Relaxed structures from a DFT study of Se on Si's site at the antiphase boundary on (110) in SiC (F-43m)

They can include metastable forms and reference structures, such as a clean host or a free molecule. Learned potentials proposed many of the starting structures, and made any amorphous part.

A guest at one site (C176SeSi175), relaxed in r2SCAN:
352
Lattice="6.1609 -8.7129 0 6.1609 8.7129 0 0 0 34.0665" pbc="T T T"
Si 4.605 -6.31 0.619
Si 7.714 -6.31 0.619
C 6.16 7.784 0.605
C 6.16 -5.245 0.672
Si 1.528 -1.968 0.661
Si 4.62 -1.979 0.663
Si 7.7 -1.979 0.663
Si 10.792 -1.968 0.661
C 3.082 -0.89 0.669
C 6.16 -0.885 0.676
C 9.238 -0.89 0.669
Si 4.622 2.385 0.665
Si 7.698 2.385 0.665
C 3.086 3.483 0.67
C 6.16 3.476 0.675
C 9.234 3.483 0.67
Si 3.08 -4.147 2.219
Si 6.16 -4.144 2.219
Si 9.24 -4.147 2.219
C 4.62 -3.062 2.202
C 7.7 -3.061 2.202
Si 3.124 0.186 2.204
Si 6.16 0.207 2.223
Si 9.196 0.186 2.204
C 4.63 1.301 2.207
C 7.69 1.301 2.207
C 1.677 1.377 2.181
C 10.643 1.378 2.181
Si 6.16 4.567 2.221
C 4.619 5.65 2.199
C 7.701 5.65 2.199
Se 6.16 -8.23 2.612
Si 1.57 -2.014 3.741
Si 4.624 -1.977 3.739
Si 7.696 -1.977 3.739
Si 10.751 -2.014 3.74
Si 4.622 2.389 3.744
Si 7.698 2.389 3.744
Si 4.614 -6.302 3.772
Si 7.706 -6.302 3.772
C 6.16 -5.224 3.773
C 3.078 -0.885 3.771
C 6.16 -0.886 3.775
C 9.242 -0.885 3.771
C 3.089 3.488 3.788
C 6.16 3.477 3.778
C 9.231 3.488 3.788
C 6.16 7.714 3.897
Si 3.079 -4.142 5.344
Si 6.16 -4.135 5.33
Si 9.241 -4.141 5.344
C 4.618 -3.059 5.258
C 7.702 -3.059 5.258
Si 3.085 0.212 5.336
Si 6.16 0.212 5.328
Si 9.235 0.212 5.336
C 1.551 1.292 5.265
C 4.621 1.294 5.254
C 7.699 1.294 5.254
C 10.769 1.292 5.264
Si 6.16 4.568 5.334
C 4.617 5.649 5.273
C 7.703 5.649 5.273
Si 6.16 -8.483 5.376
Si 4.618 -6.34 6.791
Si 7.703 -6.34 6.791
Si 1.54 -1.979 6.793
Si 4.62 -1.982 6.784
Si 7.7 -1.982 6.784
Si 10.78 -1.979 6.793
Si 4.62 2.373 6.782
Si 7.701 2.373 6.782
C 6.16 -5.245 6.908
C 3.081 -0.888 6.914
C 6.16 -0.888 6.911
C 9.24 -0.888 6.914
C 3.079 3.467 6.919
C 6.16 3.467 6.913
C 9.241 3.467 6.919
C 6.16 7.828 6.942
C 6.16 -4.56 8.398
C 3.079 -0.2 8.4
C 6.16 -0.201 8.399
C 9.241 -0.2 8.4
C 3.08 4.155 8.403
C 6.16 4.154 8.399
C 9.241 4.155 8.403
C 6.16 8.51 8.42
Si 4.62 -3.465 8.53
Si 7.7 -3.465 8.53
Si 1.537 0.892 8.538
Si 4.62 0.892 8.53
Si 7.701 0.892 8.53
Si 10.783 0.892 8.538
Si 4.62 5.249 8.533
Si 7.7 5.249 8.533
Si 6.16 -5.658 9.98
Si 3.079 -1.302 9.981
Si 6.16 -1.301 9.979
Si 9.241 -1.302 9.981
Si 3.08 3.055 9.983
Si 6.16 3.055 9.98
Si 9.24 3.055 9.983
Si 6.16 7.41 9.99
C 4.62 -2.383 10.053
C 7.7 -2.383 10.053
C 1.54 1.975 10.058
C 4.62 1.973 10.054
C 7.7 1.973 10.054
C 10.78 1.975 10.058
C 4.62 6.329 10.057
C 7.701 6.329 10.057
C 6.16 -4.561 11.531
C 3.08 -0.205 11.532
C 6.16 -0.205 11.531
C 9.241 -0.205 11.532
C 3.08 4.151 11.533
C 6.16 4.151 11.532
C 9.241 4.151 11.533
C 6.16 8.508 11.537
Si 4.62 -3.474 11.567
Si 7.7 -3.474 11.567
Si 1.54 0.882 11.57
Si 4.62 0.882 11.567
Si 7.7 0.882 11.567
Si 10.781 0.882 11.57
Si 4.62 5.238 11.569
Si 7.701 5.238 11.569
Si 6.16 -5.654 13.084
C 4.62 -2.386 13.099
C 7.7 -2.386 13.099
Si 3.08 -1.298 13.084
Si 6.16 -1.298 13.083
Si 9.241 -1.298 13.084
C 1.539 1.971 13.101
C 4.62 1.97 13.1
C 7.7 1.97 13.1
C 10.781 1.971 13.101
Si 3.08 3.058 13.084
Si 6.16 3.058 13.084
Si 9.241 3.058 13.084
C 4.62 6.327 13.101
C 7.7 6.327 13.101
Si 6.16 7.415 13.087
C 6.16 -4.563 14.626
Si 4.62 -3.474 14.633
Si 7.7 -3.474 14.633
C 3.08 -0.207 14.626
C 6.16 -0.207 14.626
C 9.241 -0.207 14.626
Si 1.539 0.883 14.635
Si 4.62 0.882 14.633
Si 7.7 0.882 14.633
Si 10.781 0.883 14.635
C 3.08 4.15 14.627
C 6.16 4.149 14.626
C 9.241 4.15 14.627
Si 4.62 5.239 14.634
Si 7.7 5.239 14.634
C 6.16 8.506 14.629
Si 6.16 -5.653 16.17
C 4.62 -2.386 16.169
C 7.7 -2.386 16.169
Si 3.08 -1.297 16.17
Si 6.16 -1.297 16.17
Si 9.241 -1.297 16.17
C 1.539 1.971 16.17
C 4.62 1.971 16.169
C 7.7 1.971 16.169
C 10.781 1.971 16.17
Si 3.08 3.059 16.17
Si 6.16 3.059 16.17
Si 9.241 3.059 16.17
C 4.62 6.327 16.17
C 7.7 6.327 16.17
Si 6.16 7.416 16.171
C 6.16 -4.563 17.713
Si 4.62 -3.474 17.706
Si 7.7 -3.474 17.706
C 3.08 -0.207 17.713
C 6.16 -0.207 17.713
C 9.241 -0.207 17.713
Si 1.539 0.882 17.706
Si 4.62 0.882 17.706
Si 7.7 0.882 17.706
Si 10.781 0.882 17.706
C 3.08 4.15 17.713
C 6.16 4.149 17.713
C 9.241 4.15 17.713
Si 4.62 5.239 17.706
Si 7.7 5.239 17.706
C 6.16 8.506 17.713
C 4.62 -2.386 19.239
C 7.7 -2.386 19.239
C 1.539 1.971 19.239
C 4.62 1.97 19.239
C 7.7 1.97 19.239
C 10.781 1.971 19.239
C 4.62 6.327 19.239
C 7.7 6.327 19.239
Si 6.16 -5.655 19.256
Si 3.08 -1.298 19.256
Si 6.16 -1.298 19.256
Si 9.241 -1.298 19.256
Si 3.08 3.058 19.256
Si 6.16 3.058 19.256
Si 9.241 3.058 19.256
Si 6.16 7.415 19.256
C 6.16 -4.562 20.807
Si 4.62 -3.475 20.772
Si 7.7 -3.475 20.772
C 3.08 -0.205 20.807
C 6.16 -0.205 20.807
C 9.241 -0.205 20.807
Si 1.539 0.881 20.772
Si 4.62 0.881 20.772
Si 7.7 0.881 20.772
Si 10.781 0.881 20.772
C 3.08 4.151 20.807
C 6.16 4.151 20.807
C 9.24 4.151 20.807
Si 4.62 5.238 20.772
Si 7.7 5.238 20.772
C 6.16 8.508 20.807
C 4.62 -2.383 22.284
C 7.7 -2.383 22.284
C 1.539 1.973 22.283
C 4.62 1.973 22.284
C 7.7 1.973 22.284
C 10.781 1.973 22.283
C 4.62 6.329 22.284
C 7.7 6.329 22.284
Si 6.16 -5.658 22.358
Si 3.079 -1.302 22.359
Si 6.16 -1.302 22.359
Si 9.241 -1.302 22.359
Si 3.08 3.055 22.359
Si 6.16 3.054 22.359
Si 9.24 3.055 22.359
Si 6.16 7.411 22.358
Si 4.62 -3.465 23.808
Si 7.7 -3.465 23.808
Si 1.539 0.891 23.807
Si 4.62 0.891 23.808
Si 7.7 0.891 23.808
Si 10.781 0.891 23.807
Si 4.62 5.248 23.808
Si 7.7 5.248 23.808
C 6.16 -4.558 23.937
C 3.079 -0.202 23.938
C 6.16 -0.202 23.938
C 9.241 -0.202 23.938
C 3.079 4.154 23.937
C 6.16 4.154 23.938
C 9.24 4.154 23.937
C 6.16 8.51 23.936
C 6.16 -5.246 25.422
C 3.079 -0.89 25.423
C 6.16 -0.89 25.424
C 9.24 -0.89 25.423
C 3.079 3.466 25.423
C 6.16 3.466 25.423
C 9.241 3.466 25.423
C 6.16 7.823 25.421
Si 4.62 -6.34 25.552
Si 7.7 -6.34 25.552
Si 1.539 -1.984 25.553
Si 4.62 -1.983 25.554
Si 7.7 -1.983 25.554
Si 10.781 -1.984 25.553
Si 4.62 2.373 25.554
Si 7.7 2.373 25.554
Si 6.16 -8.504 26.999
Si 3.079 -4.147 27.002
Si 6.16 -4.146 27.002
Si 9.24 -4.147 27.002
Si 3.079 0.21 27.003
Si 6.16 0.21 27.004
Si 9.241 0.21 27.003
Si 6.16 4.566 27.003
C 4.62 -3.065 27.077
C 7.7 -3.065 27.077
C 1.539 1.291 27.075
C 4.62 1.291 27.078
C 7.7 1.291 27.078
C 10.781 1.291 27.075
C 4.62 5.647 27.076
C 7.7 5.647 27.076
C 6.16 7.825 28.547
Si 4.619 -6.33 28.587
Si 7.7 -6.33 28.587
C 6.16 -5.243 28.553
Si 1.539 -1.974 28.589
Si 4.619 -1.973 28.59
Si 7.7 -1.973 28.59
Si 10.781 -1.974 28.589
C 3.079 -0.887 28.554
C 6.16 -0.887 28.555
C 9.24 -0.887 28.554
Si 4.62 2.383 28.591
Si 7.7 2.383 28.591
C 3.079 3.47 28.553
C 6.16 3.469 28.555
C 9.24 3.47 28.553
Si 6.16 -8.509 30.099
Si 3.079 -4.151 30.105
Si 9.241 -4.151 30.105
Si 6.16 -4.149 30.104
C 4.62 -3.062 30.123
C 7.7 -3.062 30.123
Si 3.079 0.206 30.106
Si 6.16 0.207 30.107
Si 9.241 0.206 30.106
C 1.539 1.293 30.117
C 4.619 1.294 30.124
C 7.7 1.294 30.124
C 10.781 1.293 30.117
Si 6.16 4.563 30.107
C 4.619 5.65 30.121
C 7.7 5.65 30.121
Si 4.622 -6.334 31.648
Si 7.698 -6.334 31.648
C 6.16 -5.243 31.646
C 3.077 3.469 31.648
C 9.243 3.469 31.648
C 6.16 7.831 31.635
Si 1.536 -1.974 31.655
Si 4.619 -1.973 31.656
Si 7.7 -1.973 31.656
Si 10.784 -1.974 31.655
C 3.079 -0.885 31.651
C 6.16 -0.884 31.652
C 9.241 -0.885 31.651
Si 4.619 2.382 31.657
Si 7.7 2.382 31.657
C 6.16 3.471 31.651
Si 6.16 -8.519 33.197
Si 3.077 -4.146 33.187
Si 6.16 -4.15 33.186
Si 9.243 -4.146 33.187
C 4.622 -3.064 33.193
C 7.698 -3.064 33.193
Si 3.079 0.206 33.195
Si 6.16 0.206 33.196
Si 9.241 0.206 33.195
C 1.538 1.292 33.186
C 4.619 1.295 33.197
C 7.7 1.295 33.197
C 10.782 1.292 33.186
Si 6.16 4.566 33.192
C 4.615 5.646 33.189
C 7.705 5.646 33.189

A guest at one site (C176SeSi175), relaxed in r2SCAN:
352
Lattice="6.1609 -8.7129 0 6.1609 8.7129 0 0 0 34.0665" pbc="T T T"
Si 4.614 -6.296 0.632
Si 7.708 -6.296 0.632
C 6.161 7.733 0.551
C 6.161 -5.219 0.675
Si 1.57 -2.011 0.673
Si 4.625 -1.976 0.672
Si 7.697 -1.976 0.672
Si 10.751 -2.011 0.673
C 3.078 -0.881 0.681
C 6.161 -0.882 0.678
C 9.244 -0.881 0.681
Si 4.623 2.391 0.667
Si 7.699 2.391 0.667
C 3.092 3.495 0.665
C 6.161 3.48 0.677
C 9.23 3.495 0.665
Se 6.161 -8.228 1.825
Si 3.08 -4.145 2.228
Si 6.161 -4.142 2.224
Si 9.242 -4.144 2.228
C 4.62 -3.06 2.21
C 7.701 -3.06 2.21
Si 3.123 0.184 2.242
Si 6.161 0.208 2.224
Si 9.198 0.184 2.242
C 4.629 1.302 2.205
C 7.693 1.302 2.205
C 1.675 1.383 2.216
C 10.647 1.383 2.216
Si 6.161 4.569 2.227
C 4.62 5.654 2.216
C 7.702 5.654 2.216
Si 4.62 -1.979 3.749
Si 7.702 -1.979 3.749
Si 4.623 2.386 3.747
Si 7.699 2.386 3.747
Si 4.609 -6.311 3.791
Si 7.713 -6.311 3.791
C 6.161 -5.247 3.778
Si 1.526 -1.971 3.763
Si 10.796 -1.971 3.763
C 3.081 -0.892 3.785
C 6.161 -0.887 3.778
C 9.241 -0.892 3.785
C 3.085 3.478 3.782
C 6.161 3.474 3.78
C 9.237 3.478 3.782
C 6.161 7.753 3.894
Si 6.161 -8.526 5.34
Si 3.081 -4.149 5.346
Si 6.161 -4.147 5.342
Si 9.241 -4.149 5.346
C 4.623 -3.069 5.261
C 7.699 -3.069 5.262
Si 3.079 0.209 5.335
Si 6.161 0.21 5.334
Si 9.243 0.209 5.335
C 1.537 1.286 5.266
C 4.62 1.291 5.257
C 7.702 1.291 5.257
C 10.785 1.286 5.266
Si 6.161 4.566 5.341
C 4.611 5.633 5.273
C 7.711 5.633 5.273
Si 4.626 -6.35 6.795
Si 7.696 -6.35 6.795
Si 1.536 -1.985 6.787
Si 4.62 -1.985 6.786
Si 7.701 -1.985 6.786
Si 10.786 -1.985 6.787
Si 4.62 2.369 6.786
Si 7.702 2.369 6.786
C 6.161 -5.25 6.918
C 3.08 -0.892 6.914
C 6.161 -0.891 6.914
C 9.242 -0.892 6.914
C 3.075 3.456 6.921
C 6.161 3.462 6.917
C 9.247 3.456 6.921
C 6.161 7.828 6.939
C 6.161 -4.561 8.403
C 3.08 -0.206 8.402
C 6.161 -0.205 8.401
C 9.242 -0.206 8.402
C 3.08 4.15 8.403
C 6.161 4.152 8.402
C 9.242 4.15 8.403
C 6.161 8.503 8.423
Si 4.62 -3.468 8.532
Si 7.701 -3.468 8.532
Si 1.537 0.884 8.54
Si 4.62 0.888 8.532
Si 7.702 0.888 8.532
Si 10.785 0.884 8.54
Si 4.62 5.246 8.532
Si 7.702 5.246 8.532
Si 6.161 -5.661 9.983
Si 3.08 -1.305 9.982
Si 6.161 -1.305 9.981
Si 9.242 -1.305 9.982
Si 3.08 3.052 9.983
Si 6.161 3.053 9.981
Si 9.241 3.052 9.983
Si 6.161 7.406 9.991
C 4.621 -2.386 10.056
C 7.701 -2.386 10.056
C 1.541 1.971 10.059
C 4.621 1.971 10.055
C 7.701 1.971 10.055
C 10.781 1.971 10.059
C 4.62 6.325 10.059
C 7.702 6.325 10.059
C 6.161 -4.563 11.534
C 3.08 -0.208 11.533
C 6.161 -0.207 11.532
C 9.241 -0.208 11.533
C 3.08 4.149 11.534
C 6.161 4.148 11.534
C 9.242 4.149 11.534
C 6.161 8.505 11.54
Si 4.621 -3.477 11.569
Si 7.701 -3.477 11.569
Si 1.54 0.879 11.571
Si 4.62 0.879 11.568
Si 7.701 0.879 11.568
Si 10.782 0.879 11.571
Si 4.62 5.235 11.57
Si 7.701 5.235 11.57
Si 6.161 -5.656 13.085
C 4.621 -2.387 13.101
C 7.701 -2.387 13.101
Si 3.08 -1.3 13.085
Si 6.161 -1.3 13.084
Si 9.242 -1.3 13.085
C 1.54 1.969 13.103
C 4.621 1.969 13.101
C 7.701 1.969 13.101
C 10.782 1.969 13.103
Si 3.08 3.056 13.085
Si 6.161 3.056 13.084
Si 9.242 3.056 13.085
C 4.621 6.325 13.103
C 7.701 6.325 13.103
Si 6.161 7.413 13.088
C 6.161 -4.564 14.628
Si 4.621 -3.475 14.634
Si 7.701 -3.475 14.634
C 3.08 -0.208 14.628
C 6.161 -0.208 14.627
C 9.241 -0.208 14.628
Si 1.54 0.881 14.635
Si 4.621 0.881 14.634
Si 7.701 0.881 14.634
Si 10.782 0.881 14.635
C 3.08 4.149 14.628
C 6.161 4.148 14.628
C 9.241 4.149 14.628
Si 4.621 5.238 14.635
Si 7.701 5.238 14.635
C 6.161 8.505 14.63
Si 6.161 -5.654 16.171
C 4.621 -2.386 16.171
C 7.701 -2.386 16.171
Si 3.08 -1.297 16.17
Si 6.161 -1.297 16.17
Si 9.241 -1.297 16.17
C 1.54 1.971 16.171
C 4.621 1.971 16.171
C 7.701 1.971 16.171
C 10.782 1.971 16.171
Si 3.08 3.059 16.171
Si 6.161 3.059 16.17
Si 9.241 3.059 16.171
C 4.621 6.327 16.171
C 7.701 6.327 16.171
Si 6.161 7.415 16.172
C 6.161 -4.562 17.714
Si 4.621 -3.473 17.707
Si 7.701 -3.473 17.707
C 3.08 -0.206 17.714
C 6.161 -0.206 17.714
C 9.241 -0.206 17.714
Si 1.54 0.883 17.707
Si 4.621 0.883 17.706
Si 7.701 0.883 17.706
Si 10.782 0.883 17.707
C 3.08 4.15 17.714
C 6.161 4.15 17.714
C 9.241 4.15 17.714
Si 4.621 5.239 17.707
Si 7.701 5.239 17.707
C 6.161 8.507 17.714
C 4.621 -2.384 19.24
C 7.701 -2.384 19.24
C 1.54 1.972 19.24
C 4.621 1.972 19.24
C 7.701 1.972 19.24
C 10.782 1.972 19.24
C 4.621 6.328 19.24
C 7.701 6.328 19.24
Si 6.161 -5.653 19.256
Si 3.08 -1.297 19.256
Si 6.161 -1.297 19.256
Si 9.241 -1.297 19.256
Si 3.08 3.059 19.256
Si 6.161 3.059 19.256
Si 9.241 3.059 19.256
Si 6.161 7.416 19.256
C 6.161 -4.559 20.808
Si 4.621 -3.473 20.772
Si 7.701 -3.473 20.772
C 3.08 -0.203 20.808
C 6.161 -0.203 20.808
C 9.241 -0.203 20.808
Si 1.54 0.884 20.771
Si 4.621 0.884 20.772
Si 7.701 0.884 20.772
Si 10.782 0.884 20.771
C 3.08 4.153 20.808
C 6.161 4.153 20.808
C 9.241 4.153 20.808
Si 4.621 5.24 20.772
Si 7.701 5.24 20.772
C 6.161 8.51 20.807
C 4.621 -2.38 22.284
C 7.701 -2.38 22.284
C 1.54 1.976 22.284
C 4.621 1.976 22.285
C 7.701 1.976 22.285
C 10.782 1.976 22.284
C 4.621 6.332 22.284
C 7.701 6.332 22.284
Si 6.161 -5.655 22.358
Si 3.08 -1.299 22.358
Si 6.161 -1.299 22.359
Si 9.241 -1.299 22.358
Si 3.08 3.057 22.358
Si 6.161 3.057 22.359
Si 9.241 3.057 22.358
Si 6.161 7.414 22.357
Si 4.621 -3.461 23.808
Si 7.701 -3.461 23.808
Si 1.54 0.895 23.806
Si 4.621 0.895 23.808
Si 7.701 0.895 23.808
Si 10.782 0.895 23.806
Si 4.621 5.251 23.807
Si 7.701 5.251 23.807
C 6.161 -4.555 23.938
C 3.08 -0.198 23.938
C 6.161 -0.198 23.939
C 9.241 -0.198 23.938
C 3.08 4.158 23.938
C 6.161 4.158 23.938
C 9.241 4.158 23.938
C 6.161 8.514 23.935
C 6.161 -5.241 25.423
C 3.08 -0.885 25.424
C 6.161 -0.885 25.424
C 9.241 -0.885 25.424
C 3.08 3.471 25.423
C 6.161 3.47 25.424
C 9.241 3.471 25.423
C 6.161 7.828 25.42
Si 4.621 -6.335 25.551
Si 7.701 -6.335 25.551
Si 1.54 -1.979 25.552
Si 4.621 -1.979 25.553
Si 7.701 -1.979 25.553
Si 10.782 -1.979 25.552
Si 4.621 2.377 25.554
Si 7.701 2.377 25.554
Si 6.161 -8.497 26.996
Si 3.08 -4.141 27.001
Si 6.161 -4.141 27.002
Si 9.242 -4.141 27.001
Si 3.08 0.215 27.002
Si 6.161 0.215 27.004
Si 9.241 0.215 27.002
Si 6.161 4.571 27.002
C 4.62 -3.06 27.078
C 7.701 -3.06 27.078
C 1.54 1.297 27.075
C 4.621 1.296 27.078
C 7.701 1.296 27.078
C 10.781 1.297 27.075
C 4.621 5.652 27.076
C 7.701 5.652 27.076
C 6.161 7.832 28.543
Si 4.621 -6.323 28.585
Si 7.701 -6.323 28.585
C 6.161 -5.236 28.553
Si 1.54 -1.968 28.586
Si 4.621 -1.968 28.59
Si 7.701 -1.968 28.59
Si 10.782 -1.968 28.586
C 3.08 -0.881 28.555
C 6.161 -0.881 28.556
C 9.242 -0.881 28.555
Si 4.621 2.389 28.59
Si 7.701 2.389 28.59
C 3.081 3.476 28.553
C 6.161 3.475 28.555
C 9.241 3.476 28.553
Si 6.161 -8.498 30.088
Si 3.08 -4.143 30.103
Si 6.161 -4.144 30.105
Si 9.242 -4.143 30.103
C 4.621 -3.056 30.123
C 7.701 -3.056 30.123
Si 3.08 0.214 30.106
Si 6.161 0.212 30.108
Si 9.242 0.214 30.106
C 1.54 1.302 30.116
C 4.621 1.3 30.124
C 7.701 1.3 30.124
C 10.782 1.302 30.116
Si 6.161 4.569 30.106
C 4.621 5.657 30.12
C 7.701 5.657 30.12
Si 4.615 -6.323 31.647
Si 7.706 -6.323 31.647
Si 1.539 -1.963 31.648
Si 10.783 -1.963 31.648
C 3.082 3.479 31.647
C 9.24 3.479 31.647
C 6.161 7.84 31.623
C 6.161 -5.236 31.652
Si 4.62 -1.967 31.656
Si 7.702 -1.967 31.656
C 3.081 -0.878 31.65
C 6.161 -0.878 31.653
C 9.241 -0.878 31.65
Si 4.621 2.387 31.658
Si 7.701 2.387 31.658
C 6.161 3.477 31.652
Si 6.161 -8.478 33.151
Si 3.078 -4.14 33.185
Si 6.161 -4.136 33.193
Si 9.244 -4.14 33.185
C 4.619 -3.053 33.194
C 7.703 -3.053 33.194
Si 3.085 0.211 33.192
Si 6.161 0.211 33.199
Si 9.237 0.211 33.192
C 1.553 1.301 33.184
C 4.622 1.299 33.199
C 7.699 1.299 33.199
C 10.769 1.301 33.184
Si 6.161 4.567 33.196
C 4.621 5.658 33.183
C 7.701 5.658 33.183
